Relaxed structures from a DFT study of Ru on Ta's site at the 1/2⟨111⟩ edge dislocation in Ta (Im-3m)

They can include metastable forms and reference structures, such as a clean host or a free molecule. Learned potentials proposed many of the starting structures, and made any amorphous part.

The defect in the dipole's cell (RuTa413), relaxed in PBEsol with the first 231 atoms held:
414
Lattice="32.7401 0 0 0.522 27.8847 -2.6796 0 0 8.0389" pbc="T T T"
Ta 11.855 17.828 -1.352
Ta 14.636 17.769 -1.359
Ta 14.77 22.425 -1.352
Ta 9.01 22.459 -1.354
Ta 11.891 22.471 -1.352
Ta 6.016 26.922 -1.368
Ta 8.977 27.024 -1.365
Ta 6.289 17.736 -1.341
Ta 9.064 17.816 -1.35
Ta 11.919 27.045 -1.347
Ta 14.866 26.98 -1.337
Ta 6.184 5.792 -0.051
Ta 9.29 5.956 -0.074
Ta 5.526 10.532 -0.064
Ta 8.22 10.731 -0.057
Ta 18.372 1.148 -0.014
Ta 6.456 1.334 -0.024
Ta 15.372 1.312 -0.002
Ta 9.433 1.44 -0.022
Ta 12.394 1.43 0
Ta 24.4 5.441 -0.013
Ta 30.16 5.448 -0.01
Ta 0.31 5.53 -0.017
Ta 21.514 5.519 -0.007
Ta 3.221 5.647 -0.031
Ta 18.609 5.633 0.006
Ta 15.654 5.775 0.022
Ta 24.496 10.09 -0.008
Ta 27.282 10.057 -0.012
Ta 30.071 10.093 -0.016
Ta 21.73 10.191 0.004
Ta 32.836 10.195 -0.029
Ta 2.827 10.346 -0.049
Ta 18.999 10.337 0.022
Ta 16.301 10.52 0.037
Ta 13.612 10.721 0.035
Ta 10.917 10.816 -0.008
Ta 5.425 15.317 -0.012
Ta 16.416 15.313 -0.011
Ta 8.166 15.443 -0.017
Ta 13.68 15.44 -0.005
Ta 10.923 15.487 -0.01
Ta 8.097 20.133 -0.005
Ta 13.757 20.134 -0.019
Ta 16.574 20.053 -0.031
Ta 10.927 20.164 -0.012
Ta 16.786 24.638 0.001
Ta 8.014 24.724 -0.022
Ta 13.852 24.733 -0.004
Ta 10.933 24.766 -0.014
Ta 12.561 5.95 0.053
Ta 7.46 8.271 1.176
Ta 10.058 8.4 1.231
Ta 20.44 3.291 1.316
Ta 2.375 3.358 1.334
Ta 17.459 3.445 1.331
Ta 5.379 3.523 1.317
Ta 14.437 3.62 1.349
Ta 8.407 3.675 1.308
Ta 11.422 3.705 1.332
Ta 26.337 7.727 1.329
Ta 29.168 7.74 1.324
Ta 23.509 7.775 1.338
Ta 31.992 7.807 1.313
Ta 2.052 7.918 1.29
Ta 4.8 8.064 1.252
Ta 20.884 12.626 1.33
Ta 1.853 12.686 1.319
Ta 18.179 12.797 1.345
Ta 4.556 12.866 1.307
Ta 7.261 13.045 1.297
Ta 10 13.134 1.318
Ta 15.557 17.735 1.316
Ta 7.211 17.77 1.335
Ta 9.994 17.827 1.328
Ta 12.784 17.816 1.326
Ta 7.087 22.419 1.327
Ta 15.732 22.398 1.326
Ta 9.971 22.469 1.326
Ta 12.85 22.462 1.329
Ta 15.854 26.941 1.343
Ta 7.006 26.964 1.311
Ta 9.959 27.041 1.319
Ta 12.899 27.032 1.338
Ta 20.7 7.869 1.353
Ta 17.931 8 1.388
Ta 15.235 8.176 1.435
Ta 15.479 12.982 1.357
Ta 12.756 13.113 1.352
Ta 12.629 8.385 1.503
Ta 4.202 5.692 2.644
Ta 7.202 5.856 2.614
Ta 10.363 5.958 2.646
Ta 1.011 10.242 2.645
Ta 3.728 10.404 2.624
Ta 6.424 10.602 2.617
Ta 9.121 10.777 2.63
Ta 4.454 1.229 2.664
Ta 16.371 1.258 2.674
Ta 7.45 1.376 2.654
Ta 13.385 1.398 2.68
Ta 10.42 1.453 2.664
Ta 25.359 5.426 2.667
Ta 22.477 5.488 2.669
Ta 31.122 5.47 2.668
Ta 1.277 5.566 2.659
Ta 19.581 5.592 2.681
Ta 16.645 5.724 2.694
Ta 13.601 5.907 2.734
Ta 25.423 10.071 2.669
Ta 28.213 10.061 2.667
Ta 30.996 10.12 2.661
Ta 22.649 10.151 2.679
Ta 19.905 10.285 2.695
Ta 17.199 10.456 2.713
Ta 14.51 10.66 2.716
Ta 11.815 10.803 2.696
Ta 17.322 15.259 2.665
Ta 6.336 15.366 2.664
Ta 14.595 15.405 2.675
Ta 9.084 15.467 2.664
Ta 11.843 15.481 2.672
Ta 9.04 20.15 2.671
Ta 14.699 20.112 2.657
Ta 11.871 20.161 2.666
Ta 8.988 24.746 2.66
Ta 14.828 24.707 2.678
Ta 11.906 24.763 2.67
Ta 8.321 8.349 3.827
Ta 5.696 8.124 3.917
Ta 3.371 3.411 4.008
Ta 18.457 3.39 4.005
Ta 6.389 3.582 3.99
Ta 15.448 3.561 4.022
Ta 9.412 3.696 3.997
Ta 12.428 3.689 4.02
Ta 27.281 7.724 4.008
Ta 0.189 7.84 3.988
Ta 21.633 7.833 4.026
Ta 24.45 7.754 4.015
Ta 30.111 7.757 4.001
Ta 2.975 7.963 3.957
Ta 10.906 8.393 4.021
Ta 2.755 12.745 3.994
Ta 19.079 12.739 4.021
Ta 5.456 12.93 3.983
Ta 16.379 12.921 4.033
Ta 8.17 13.087 3.979
Ta 10.92 13.139 4.009
Ta 13.668 13.081 4.038
Ta 16.476 17.695 3.991
Ta 8.136 17.797 4.011
Ta 10.925 17.831 4.008
Ta 13.711 17.797 4.004
Ta 8.049 22.442 4.005
Ta 13.809 22.446 4.009
Ta 10.931 22.473 4.006
Ta 16.845 26.896 4.022
Ta 7.993 26.998 3.992
Ta 10.939 27.048 4.005
Ta 13.882 27.01 4.021
Ta 18.849 7.953 4.055
Ta 16.126 8.109 4.093
Ta 13.497 8.335 4.184
Ta 17.372 1.202 5.349
Ta 5.456 1.284 5.339
Ta 8.444 1.413 5.335
Ta 29.198 5.43 5.35
Ta 23.439 5.462 5.347
Ta 32.085 5.498 5.346
Ta 2.246 5.605 5.333
Ta 5.189 5.74 5.317
Ta 8.249 5.922 5.276
Ta 26.352 10.06 5.348
Ta 29.143 10.073 5.346
Ta 31.918 10.155 5.336
Ta 1.921 10.292 5.318
Ta 4.627 10.466 5.299
Ta 7.32 10.672 5.3
Ta 10.018 10.806 5.327
Ta 18.225 15.203 5.339
Ta 7.25 15.409 5.342
Ta 10.004 15.482 5.346
Ta 12.814 20.15 5.343
Ta 15.638 20.085 5.333
Ta 9.983 20.16 5.349
Ta 7.038 24.697 5.336
Ta 9.961 24.76 5.342
Ta 11.407 1.449 5.353
Ta 14.378 1.357 5.36
Ta 20.549 5.554 5.356
Ta 17.63 5.677 5.368
Ta 14.644 5.837 5.394
Ta 11.507 5.959 5.377
Ta 23.571 10.117 5.355
Ta 20.815 10.236 5.369
Ta 18.097 10.394 5.388
Ta 15.404 10.589 5.397
Ta 12.712 10.77 5.39
Ta 4.518 15.263 5.351
Ta 15.508 15.362 5.352
Ta 12.762 15.465 5.354
Ta 7.156 20.11 5.358
Ta 15.805 24.675 5.359
Ta 12.879 24.753 5.352
Ta 9.189 8.391 6.52
Ta 3.892 8.011 6.624
Ta 6.586 8.191 6.572
Ta 1.382 3.31 6.697
Ta 19.451 3.338 6.679
Ta 4.373 3.466 6.682
Ta 16.456 3.501 6.696
Ta 7.401 3.637 6.664
Ta 10.419 3.708 6.684
Ta 13.432 3.663 6.708
Ta 25.393 7.737 6.691
Ta 28.225 7.728 6.686
Ta 22.569 7.802 6.701
Ta 31.052 7.78 6.677
Ta 1.123 7.877 6.66
Ta 19.771 7.909 6.722
Ta 19.98 12.682 6.695
Ta 3.656 12.804 6.67
Ta 17.279 12.858 6.708
Ta 6.357 12.991 6.659
Ta 14.575 13.037 6.719
Ta 9.083 13.117 6.666
Ta 11.839 13.132 6.7
Ta 17.023 8.051 6.76
Ta 14.357 8.252 6.83
Ta 11.758 8.401 6.805
Ta 25.495 17.123 -1.396
Ta 22.804 17.29 -1.404
Ta 20.108 17.487 -1.396
Ta 17.391 17.649 -1.373
Ta 23.593 22.035 -1.401
Ta 26.716 21.983 -1.361
Ta 20.588 22.205 -1.374
Ta 17.661 22.332 -1.361
Ta 26.808 26.436 -1.355
Ta 23.833 26.529 -1.37
Ta 20.84 26.682 -1.357
Ta 3.019 26.766 -1.354
Ta 28.184 17.138 -1.33
Ta 30.88 17.217 -1.304
Ta 0.837 17.422 -1.298
Ta 3.546 17.597 -1.32
Ta 29.942 21.961 -1.301
Ta 33.011 22.142 -1.315
Ta 3.218 22.282 -1.335
Ta 6.122 22.392 -1.349
Ta 29.76 26.459 -1.332
Ta 32.749 26.598 -1.337
Ta 17.843 26.844 -1.342
Ta 24.702 19.535 -0.191
Ta 22.076 19.768 -0.107
Ta 19.358 19.93 -0.061
Ta 27.27 0.835 -0.01
Ta 24.329 0.877 -0.027
Ta 30.216 0.892 0.006
Ta 0.447 1.011 0.003
Ta 21.368 0.986 -0.028
Ta 3.45 1.173 -0.011
Ta 27.279 5.414 -0.011
Ta 24.545 14.809 -0.041
Ta 27.288 14.775 -0.014
Ta 30.028 14.819 0.015
Ta 21.829 14.961 -0.04
Ta 32.745 14.957 0.017
Ta 2.709 15.146 0.002
Ta 19.127 15.144 -0.025
Ta 27.297 19.602 0
Ta 2.492 19.925 0.041
Ta 5.278 20.05 0.009
Ta 28.774 24.129 0.034
Ta 25.75 24.217 -0.035
Ta 22.759 24.318 -0.033
Ta 31.81 24.285 0.018
Ta 2.093 24.471 -0.007
Ta 19.759 24.492 -0.013
Ta 5.072 24.623 -0.023
Ta 32.512 19.761 0.094
Ta 29.893 19.54 0.156
Ta 26.304 3.121 1.327
Ta 29.221 3.14 1.336
Ta 23.384 3.178 1.318
Ta 32.152 3.224 1.341
Ta 26.366 12.416 1.324
Ta 29.119 12.432 1.33
Ta 23.615 12.482 1.32
Ta 31.866 12.524 1.332
Ta 26.397 17.124 1.295
Ta 23.701 17.219 1.282
Ta 21.006 17.424 1.278
Ta 18.3 17.599 1.3
Ta 24.667 21.96 1.251
Ru 27.823 22.06 1.339
Ta 21.575 22.155 1.296
Ta 4.189 22.324 1.339
Ta 18.631 22.293 1.313
Ta 27.791 26.416 1.331
Ta 24.831 26.476 1.319
Ta 30.756 26.5 1.338
Ta 21.843 26.622 1.32
Ta 1.014 26.656 1.334
Ta 4.018 26.821 1.32
Ta 18.842 26.789 1.333
Ta 29.079 17.152 1.368
Ta 31.778 17.278 1.375
Ta 1.74 17.482 1.376
Ta 4.456 17.648 1.351
Ta 30.943 22.007 1.402
Ta 1.255 22.192 1.357
Ta 25.576 19.495 2.516
Ta 22.97 19.702 2.543
Ta 25.459 14.788 2.645
Ta 22.733 14.901 2.636
Ta 20.028 15.086 2.649
Ta 20.275 19.882 2.605
Ta 17.507 20.016 2.641
Ta 26.82 24.116 2.629
Ta 23.781 24.249 2.636
Ta 25.313 0.847 2.658
Ta 28.252 0.839 2.673
Ta 22.355 0.945 2.65
Ta 31.203 0.919 2.685
Ta 1.447 1.063 2.678
Ta 19.371 1.093 2.661
Ta 28.238 5.418 2.669
Ta 28.204 14.781 2.676
Ta 30.938 14.849 2.698
Ta 0.907 15.02 2.692
Ta 3.613 15.204 2.676
Ta 28.16 19.608 2.717
Ta 3.416 19.97 2.708
Ta 6.216 20.084 2.683
Ta 29.84 24.239 2.7
Ta 20.757 24.433 2.659
Ta 32.834 24.361 2.685
Ta 3.088 24.529 2.666
Ta 17.773 24.593 2.679
Ta 6.055 24.663 2.655
Ta 30.771 19.585 2.836
Ta 0.676 19.82 2.752
Ta 24.359 3.148 4
Ta 27.276 3.116 4.009
Ta 21.425 3.246 3.995
Ta 30.194 3.16 4.017
Ta 0.394 3.264 4.02
Ta 24.53 12.449 3.999
Ta 27.284 12.412 4.006
Ta 30.036 12.453 4.012
Ta 21.792 12.573 4.005
Ta 32.777 12.573 4.008
Ta 27.293 17.13 3.997
Ta 24.599 17.163 3.961
Ta 21.906 17.361 3.955
Ta 2.641 17.541 4.049
Ta 19.207 17.545 3.971
Ta 5.37 17.695 4.024
Ta 25.662 21.932 3.962
Ta 28.928 21.989 4.028
Ta 22.567 22.1 3.965
Ta 32.003 22.084 4.047
Ta 2.239 22.241 4.027
Ta 19.606 22.249 3.988
Ta 5.157 22.36 4.014
Ta 16.697 22.367 4.003
Ta 25.822 26.441 3.991
Ta 28.772 26.445 4.017
Ta 22.843 26.567 3.993
Ta 31.755 26.559 4.027
Ta 2.018 26.715 4.01
Ta 19.84 26.734 4.008
Ta 5.018 26.873 3.996
Ta 29.981 17.166 4.056
Ta 32.676 17.352 4.063
Ta 23.839 19.626 5.185
Ta 26.291 0.834 5.347
Ta 23.346 0.899 5.331
Ta 20.371 1.037 5.335
Ta 26.319 5.415 5.347
Ta 23.637 14.847 5.315
Ta 26.373 14.775 5.334
Ta 20.929 15.025 5.324
Ta 26.443 19.52 5.256
Ta 21.179 19.83 5.27
Ta 18.436 19.975 5.31
Ta 24.78 24.219 5.321
Ta 27.796 24.178 5.349
Ta 21.763 24.379 5.332
Ta 4.082 24.577 5.341
Ta 29.231 0.857 5.361
Ta 32.196 0.967 5.365
Ta 2.451 1.121 5.353
Ta 29.116 14.795 5.367
Ta 31.843 14.897 5.379
Ta 1.807 15.086 5.366
Ta 1.576 19.877 5.415
Ta 4.344 20.013 5.377
Ta 30.81 24.248 5.377
Ta 1.089 24.42 5.359
Ta 18.765 24.544 5.352
Ta 29.007 19.542 5.484
Ta 31.624 19.692 5.486
Ta 25.331 3.132 6.682
Ta 28.249 3.125 6.691
Ta 22.405 3.209 6.675
Ta 31.171 3.192 6.698
Ta 25.448 12.427 6.68
Ta 28.202 12.418 6.688
Ta 22.702 12.523 6.682
Ta 30.952 12.483 6.692
Ta 0.945 12.629 6.683

The defect in the dipole's cell (RuTa413), relaxed in PBEsol with the first 231 atoms held:
414
Lattice="32.7401 0 0 0.522 27.8847 -2.6796 0 0 8.0389" pbc="T T T"
Ta 11.855 17.828 -1.352
Ta 14.636 17.769 -1.359
Ta 6.124 22.392 -1.351
Ta 14.77 22.425 -1.352
Ta 9.01 22.459 -1.354
Ta 11.891 22.471 -1.352
Ta 20.839 26.683 -1.354
Ta 3.021 26.77 -1.357
Ta 6.016 26.922 -1.368
Ta 8.977 27.024 -1.365
Ta 6.289 17.736 -1.341
Ta 9.064 17.816 -1.35
Ta 17.841 26.846 -1.341
Ta 11.919 27.045 -1.347
Ta 14.866 26.98 -1.337
Ta 6.184 5.792 -0.051
Ta 9.29 5.956 -0.074
Ta 5.526 10.532 -0.064
Ta 8.22 10.731 -0.057
Ta 27.271 0.84 -0.009
Ta 24.329 0.877 -0.025
Ta 30.217 0.892 0.003
Ta 0.45 1.016 0.001
Ta 21.366 0.99 -0.026
Ta 18.372 1.148 -0.014
Ta 3.452 1.175 -0.011
Ta 6.456 1.334 -0.024
Ta 15.372 1.312 -0.002
Ta 9.433 1.44 -0.022
Ta 12.394 1.43 0
Ta 24.4 5.441 -0.013
Ta 27.278 5.415 -0.011
Ta 30.16 5.448 -0.01
Ta 0.31 5.53 -0.017
Ta 21.514 5.519 -0.007
Ta 3.221 5.647 -0.031
Ta 18.609 5.633 0.006
Ta 15.654 5.775 0.022
Ta 16.301 10.52 0.037
Ta 13.612 10.721 0.035
Ta 10.917 10.816 -0.008
Ta 8.166 15.443 -0.017
Ta 13.68 15.44 -0.005
Ta 10.923 15.487 -0.01
Ta 8.097 20.133 -0.005
Ta 13.757 20.134 -0.019
Ta 10.927 20.164 -0.012
Ta 5.075 24.625 -0.025
Ta 16.786 24.638 0.001
Ta 8.014 24.724 -0.022
Ta 13.852 24.733 -0.004
Ta 10.933 24.766 -0.014
Ta 12.561 5.95 0.053
Ta 7.46 8.271 1.176
Ta 10.058 8.4 1.231
Ta 26.304 3.124 1.326
Ta 29.222 3.143 1.336
Ta 23.382 3.18 1.318
Ta 32.152 3.226 1.341
Ta 20.44 3.291 1.316
Ta 2.375 3.358 1.334
Ta 17.459 3.445 1.331
Ta 5.379 3.523 1.317
Ta 14.437 3.62 1.349
Ta 8.407 3.675 1.308
Ta 11.422 3.705 1.332
Ta 2.052 7.918 1.29
Ta 4.8 8.064 1.252
Ta 7.261 13.045 1.297
Ta 10 13.134 1.318
Ta 15.557 17.735 1.316
Ta 7.211 17.77 1.335
Ta 9.994 17.827 1.328
Ta 12.784 17.816 1.326
Ta 7.087 22.419 1.327
Ta 15.732 22.398 1.326
Ta 9.971 22.469 1.326
Ta 12.85 22.462 1.329
Ta 1.018 26.662 1.331
Ta 4.022 26.824 1.318
Ta 18.84 26.792 1.334
Ta 15.854 26.941 1.343
Ta 7.006 26.964 1.311
Ta 9.959 27.041 1.319
Ta 12.899 27.032 1.338
Ta 17.931 8 1.388
Ta 15.235 8.176 1.435
Ta 15.479 12.982 1.357
Ta 12.756 13.113 1.352
Ta 12.629 8.385 1.503
Ta 4.202 5.692 2.644
Ta 7.202 5.856 2.614
Ta 10.363 5.958 2.646
Ta 6.424 10.602 2.617
Ta 9.121 10.777 2.63
Ta 28.251 0.848 2.677
Ta 22.357 0.944 2.652
Ta 25.311 0.855 2.658
Ta 31.204 0.927 2.684
Ta 1.449 1.067 2.677
Ta 19.371 1.094 2.661
Ta 4.454 1.229 2.664
Ta 16.371 1.258 2.674
Ta 7.45 1.376 2.654
Ta 13.385 1.398 2.68
Ta 10.42 1.453 2.664
Ta 25.359 5.426 2.667
Ta 28.238 5.42 2.67
Ta 22.477 5.488 2.669
Ta 31.122 5.47 2.668
Ta 1.277 5.566 2.659
Ta 19.581 5.592 2.681
Ta 16.645 5.724 2.694
Ta 13.601 5.907 2.734
Ta 17.199 10.456 2.713
Ta 14.51 10.66 2.716
Ta 11.815 10.803 2.696
Ta 6.336 15.366 2.664
Ta 14.595 15.405 2.675
Ta 9.084 15.467 2.664
Ta 11.843 15.481 2.672
Ta 6.216 20.083 2.682
Ta 9.04 20.15 2.671
Ta 14.699 20.112 2.657
Ta 11.871 20.161 2.666
Ta 17.771 24.595 2.679
Ta 6.058 24.664 2.655
Ta 8.988 24.746 2.66
Ta 14.828 24.707 2.678
Ta 11.906 24.763 2.67
Ta 8.321 8.349 3.827
Ta 5.696 8.124 3.917
Ta 27.276 3.122 4.009
Ta 21.424 3.248 3.995
Ta 24.357 3.154 4
Ta 30.196 3.165 4.017
Ta 0.395 3.265 4.02
Ta 3.371 3.411 4.008
Ta 18.457 3.39 4.005
Ta 6.389 3.582 3.99
Ta 15.448 3.561 4.022
Ta 9.412 3.696 3.997
Ta 12.428 3.689 4.02
Ta 2.975 7.963 3.957
Ta 10.906 8.393 4.021
Ta 5.456 12.93 3.983
Ta 16.379 12.921 4.033
Ta 8.17 13.087 3.979
Ta 10.92 13.139 4.009
Ta 13.668 13.081 4.038
Ta 8.136 17.797 4.011
Ta 10.925 17.831 4.008
Ta 13.711 17.797 4.004
Ta 5.159 22.36 4.012
Ta 8.049 22.442 4.005
Ta 13.809 22.446 4.009
Ta 16.695 22.367 4.003
Ta 10.931 22.473 4.006
Ta 2.019 26.716 4.007
Ta 19.839 26.737 4.01
Ta 5.021 26.875 3.994
Ta 16.845 26.896 4.022
Ta 7.993 26.998 3.992
Ta 10.939 27.048 4.005
Ta 13.882 27.01 4.021
Ta 18.849 7.953 4.055
Ta 16.126 8.109 4.093
Ta 13.497 8.335 4.184
Ta 26.291 0.843 5.343
Ta 23.344 0.906 5.332
Ta 20.37 1.039 5.337
Ta 17.372 1.202 5.349
Ta 5.456 1.284 5.339
Ta 8.444 1.413 5.335
Ta 26.318 5.417 5.347
Ta 29.198 5.43 5.35
Ta 23.439 5.462 5.347
Ta 32.085 5.498 5.346
Ta 2.246 5.605 5.333
Ta 5.189 5.74 5.317
Ta 8.249 5.922 5.276
Ta 4.627 10.466 5.299
Ta 7.32 10.672 5.3
Ta 10.018 10.806 5.327
Ta 7.25 15.409 5.342
Ta 10.004 15.482 5.346
Ta 12.814 20.15 5.343
Ta 15.638 20.085 5.333
Ta 9.983 20.16 5.349
Ta 4.088 24.581 5.337
Ta 7.038 24.697 5.336
Ta 9.961 24.76 5.342
Ta 29.233 0.866 5.36
Ta 32.195 0.968 5.363
Ta 2.45 1.121 5.352
Ta 11.407 1.449 5.353
Ta 14.378 1.357 5.36
Ta 20.549 5.554 5.356
Ta 17.63 5.677 5.368
Ta 14.644 5.837 5.394
Ta 11.507 5.959 5.377
Ta 18.097 10.394 5.388
Ta 15.404 10.589 5.397
Ta 12.712 10.77 5.39
Ta 15.508 15.362 5.352
Ta 12.762 15.465 5.354
Ta 7.156 20.11 5.358
Ta 15.805 24.675 5.359
Ta 12.879 24.753 5.352
Ta 9.189 8.391 6.52
Ta 3.892 8.011 6.624
Ta 6.586 8.191 6.572
Ta 25.331 3.135 6.682
Ta 28.249 3.129 6.692
Ta 22.405 3.211 6.675
Ta 31.172 3.193 6.699
Ta 1.382 3.31 6.697
Ta 19.451 3.338 6.679
Ta 4.373 3.466 6.682
Ta 16.456 3.501 6.696
Ta 7.401 3.637 6.664
Ta 10.419 3.708 6.684
Ta 13.432 3.663 6.708
Ta 19.771 7.909 6.722
Ta 6.357 12.991 6.659
Ta 14.575 13.037 6.719
Ta 9.083 13.117 6.666
Ta 11.839 13.132 6.7
Ta 17.023 8.051 6.76
Ta 14.357 8.252 6.83
Ta 11.758 8.401 6.805
Ta 25.487 17.114 -1.362
Ta 28.167 17.082 -1.374
Ta 22.811 17.296 -1.402
Ta 20.114 17.491 -1.388
Ta 17.392 17.649 -1.372
Ta 26.71 21.897 -1.381
Ta 23.57 22.045 -1.395
Ta 20.581 22.205 -1.372
Ta 17.661 22.331 -1.36
Ta 26.805 26.431 -1.357
Ta 23.837 26.525 -1.364
Ta 30.874 17.222 -1.328
Ta 0.832 17.426 -1.31
Ta 3.541 17.598 -1.324
Ta 29.977 21.97 -1.286
Ta 33.022 22.15 -1.324
Ta 3.222 22.284 -1.339
Ta 29.765 26.474 -1.338
Ta 32.754 26.607 -1.343
Ta 24.716 19.545 -0.173
Ta 22.086 19.772 -0.088
Ta 19.363 19.93 -0.057
Ta 24.496 10.094 -0.01
Ta 27.282 10.067 -0.013
Ta 30.07 10.097 -0.014
Ta 21.733 10.194 0.004
Ta 32.834 10.199 -0.029
Ta 2.825 10.346 -0.048
Ta 19 10.338 0.021
Ta 24.546 14.812 -0.032
Ta 27.286 14.76 -0.013
Ta 30.028 14.81 0.007
Ta 21.833 14.968 -0.032
Ta 32.742 14.967 0.008
Ta 2.706 15.148 0
Ta 19.131 15.147 -0.024
Ta 5.424 15.317 -0.013
Ta 16.418 15.312 -0.01
Ta 27.296 19.468 -0.017
Ta 2.487 19.925 0.035
Ta 5.277 20.05 0.007
Ta 16.576 20.052 -0.03
Ta 25.786 24.188 -0.026
Ta 28.797 24.183 0.002
Ta 22.765 24.321 -0.026
Ta 31.821 24.307 0.004
Ta 2.099 24.48 -0.013
Ta 19.755 24.495 -0.009
Ta 32.502 19.765 0.068
Ta 29.875 19.537 0.151
Ta 26.338 7.731 1.33
Ta 29.168 7.743 1.324
Ta 23.51 7.777 1.338
Ta 31.991 7.809 1.313
Ta 26.365 12.417 1.324
Ta 29.119 12.438 1.333
Ta 23.609 12.484 1.32
Ta 31.867 12.528 1.331
Ta 20.885 12.629 1.33
Ta 1.849 12.69 1.319
Ta 18.181 12.799 1.346
Ta 4.555 12.866 1.308
Ta 26.41 17.084 1.346
Ta 29.091 17.11 1.336
Ta 23.707 17.228 1.303
Ta 21.012 17.429 1.289
Ta 4.454 17.649 1.349
Ta 18.305 17.6 1.302
Ta 24.597 21.979 1.266
Ta 21.564 22.16 1.303
Ta 4.192 22.323 1.336
Ta 18.63 22.293 1.316
Ta 27.789 26.428 1.332
Ta 24.828 26.485 1.315
Ta 30.758 26.511 1.342
Ta 21.841 26.626 1.321
Ta 20.701 7.87 1.353
Ta 31.772 17.291 1.38
Ta 1.732 17.488 1.366
Ta 27.856 21.898 1.355
Ta 31.01 22.034 1.375
Ta 1.267 22.196 1.35
Ta 25.578 19.508 2.499
Ta 1.008 10.245 2.646
Ta 3.727 10.405 2.624
Ta 25.443 14.767 2.646
Ta 22.976 19.701 2.576
Ta 20.278 19.885 2.611
Ta 17.508 20.016 2.644
Ta 23.776 24.263 2.649
Ta 25.423 10.079 2.668
Ta 28.212 10.072 2.666
Ta 30.992 10.127 2.662
Ta 22.65 10.153 2.679
Ta 19.906 10.286 2.695
Ta 28.19 14.795 2.695
Ta 22.735 14.914 2.651
Ta 30.928 14.854 2.69
Ta 0.903 15.031 2.686
Ta 20.029 15.087 2.651
Ta 3.611 15.205 2.675
Ta 17.322 15.259 2.666
Ta 0.658 19.823 2.738
Ta 3.411 19.97 2.703
Ta 26.79 24.168 2.663
Ta 29.8 24.205 2.689
Ta 20.753 24.439 2.666
Ta 32.831 24.367 2.678
Ta 3.096 24.532 2.662
Ta 28.138 19.423 2.779
Ta 30.723 19.617 2.805
Ta 27.281 7.729 4.007
Ta 0.188 7.841 3.988
Ta 21.634 7.835 4.026
Ta 24.452 7.757 4.014
Ta 30.109 7.76 4.001
Ta 27.283 12.42 4.006
Ta 24.53 12.457 4.003
Ta 30.036 12.457 4.009
Ta 21.793 12.579 4.006
Ta 32.776 12.581 4.007
Ta 2.752 12.747 3.993
Ta 19.081 12.741 4.021
Ru 27.287 17.055 4.005
Ta 24.65 17.164 3.98
Ta 29.929 17.16 4.033
Ta 21.917 17.363 3.962
Ta 2.635 17.544 4.04
Ta 19.211 17.546 3.977
Ta 5.367 17.695 4.024
Ta 16.478 17.695 3.992
Ta 25.662 21.92 3.953
Ta 22.557 22.107 3.977
Ta 32.026 22.097 4.041
Ta 2.248 22.241 4.025
Ta 19.602 22.25 3.992
Ta 28.775 26.444 4.019
Ta 25.818 26.451 3.996
Ta 22.842 26.572 3.998
Ta 31.752 26.555 4.02
Ta 32.666 17.358 4.055
Ta 28.913 21.916 4.061
Ta 26.453 19.422 5.227
Ta 23.868 19.626 5.215
Ta 26.353 10.071 5.348
Ta 29.141 10.081 5.346
Ta 31.916 10.157 5.335
Ta 1.92 10.294 5.318
Ta 26.383 14.796 5.319
Ta 23.646 14.856 5.325
Ta 20.932 15.032 5.328
Ta 18.228 15.203 5.34
Ta 21.191 19.83 5.28
Ta 18.44 19.975 5.313
Ta 24.785 24.214 5.327
Ta 21.758 24.382 5.34
Ta 23.574 10.123 5.353
Ta 20.818 10.239 5.368
Ta 29.13 14.766 5.367
Ta 31.84 14.912 5.363
Ta 1.806 15.087 5.363
Ta 4.518 15.262 5.351
Ta 31.613 19.693 5.443
Ta 1.571 19.88 5.406
Ta 4.344 20.013 5.373
Ta 27.792 24.165 5.353
Ta 30.809 24.251 5.368
Ta 1.098 24.424 5.351
Ta 18.76 24.546 5.356
Ta 29.011 19.504 5.512
Ta 25.394 7.74 6.691
Ta 28.224 7.732 6.685
Ta 22.571 7.803 6.701
Ta 31.051 7.781 6.677
Ta 1.122 7.878 6.66
Ta 25.448 12.439 6.68
Ta 28.201 12.417 6.688
Ta 22.701 12.527 6.682
Ta 30.958 12.485 6.693
Ta 0.946 12.632 6.683
Ta 19.983 12.685 6.694
Ta 3.653 12.805 6.67
Ta 17.28 12.858 6.708
